Relaxed crystal structures

HfP2S6 (R3), relaxed in r2SCAN:
{"group": "R3", "cell": {"a": 6.177, "c": 20.24}, "sites": [["Hf", "3a", 0, 0, 0], ["P", "3a", 0, 0, 0.3872], ["P", "3a", 0, 0, 0.2791], ["S", "9b", 0.2967, -0.0371, 0.0814], ["S", "9b", 0.2948, 0.3329, -0.0817]]}

VS2 (P-62c), relaxed in r2SCAN+rVV10:
{"group": "P-62c", "cell": {"a": 8.395, "c": 12.617}, "sites": [["V", "2b", 0, 0, 0.25], ["V", "6h", 0.4286, 0.1425, 0.25], ["V", "6h", 0.2869, 0.4291, 0.25], ["S", "4f", "1/3", "2/3", 0.1323], ["S", "12i", 0.7611, 0.8104, 0.1329], ["S", "12i", 0.6195, 0.096, 0.1323]]}

VS2 (P-62c), relaxed in r2SCAN+rVV10:
{"group": "P-62c", "cell": {"a": 11.441, "c": 12.62}, "sites": [["V", "2b", 0, 0, 0.25], ["V", "6h", 0.3082, 0.0771, 0.25], ["V", "6h", 0.6153, 0.1538, 0.25], ["V", "6h", 0.2303, 0.3073, 0.25], ["V", "6h", 0.1543, 0.5382, 0.25], ["S", "4f", "1/3", "2/3", 0.1322], ["S", "12i", 0.6416, 0.7437, 0.1324], ["S", "12i", 0.9478, 0.82, 0.1326], ["S", "12i", 0.5636, 0.9734, 0.1332], ["S", "12i", 0.4876, 0.2055, 0.1324]]}

VS2 (P31m), relaxed in r2SCAN+rVV10:
{"group": "P31m", "cell": {"a": 5.647, "c": 5.77}, "sites": [["V", "3c", 0.357, 0, 0], ["S", "1a", 0, 0, 0.2221], ["S", "2b", "1/3", "2/3", 0.2536], ["S", "3c", 0.6699, 0, 0.7516]]}
